Relaxed structures from a DFT study of the aqueous equilibrium [SnF3]⁻ + F⁻ ⇌ [SnF4]²⁻

They can include metastable forms and fragments. Learned potentials proposed many of the starting structures.

A dissolved species (4 F and 1 Sn atoms, charge -2, singlet), relaxed in B3LYP-D4 in a continuum of water:
5
pbc="F F F"
Sn 0.402 -0.46 0.402
F 0.156 1.628 0.365
F -1.463 -0.412 1.675
F 1.872 -0.064 -1.266
F -0.968 -0.692 -1.176

A dissolved species with 12 outer waters (4 F, 24 H, 12 O and 1 Sn atoms, charge -2, singlet), relaxed in B3LYP-D4 in a continuum of water:
41
pbc="F F F"
Sn 1.794 -1.805 1.005
F 2.144 0.095 1.83
F -0.264 -1.682 2.28
F 3.261 -1.185 -0.564
F 0.455 -0.948 -0.34
O -1.24 0.782 -1.298
H -0.576 0.165 -0.897
H -1.904 0.155 -1.654
O -0.058 -2.18 -3.354
H 0.736 -1.6 -3.22
H -0.148 -2.264 -4.314
O 2.168 -0.609 -2.97
H 2.562 -0.877 -2.106
H 1.83 0.301 -2.795
O -2.196 -2.507 0.627
H -1.484 -2.173 1.228
H -3.011 -2.453 1.147
O 1.671 2.313 0.416
H 0.719 2.489 0.592
H 1.854 1.491 0.931
O 4.337 1.27 -0.662
H 3.949 0.365 -0.607
H 3.593 1.855 -0.447
O 1.128 1.903 -2.32
H 1.434 2.042 -1.394
H 0.203 1.603 -2.195
O -1.063 0.709 3.003
H -0.768 -0.202 2.734
H -1.937 0.583 3.401
O -2.995 4.409 1.211
H -2.336 3.682 1.086
H -3.852 3.995 1.034
O -1.105 2.445 0.883
H -1.123 1.817 1.649
H -1.305 1.884 0.097
O -2.487 -1.631 -2.039
H -2.369 -1.95 -1.116
H -1.641 -1.845 -2.494
O -0.106 -3.433 4.257
H -0.163 -2.788 3.509
H 0.291 -4.225 3.865
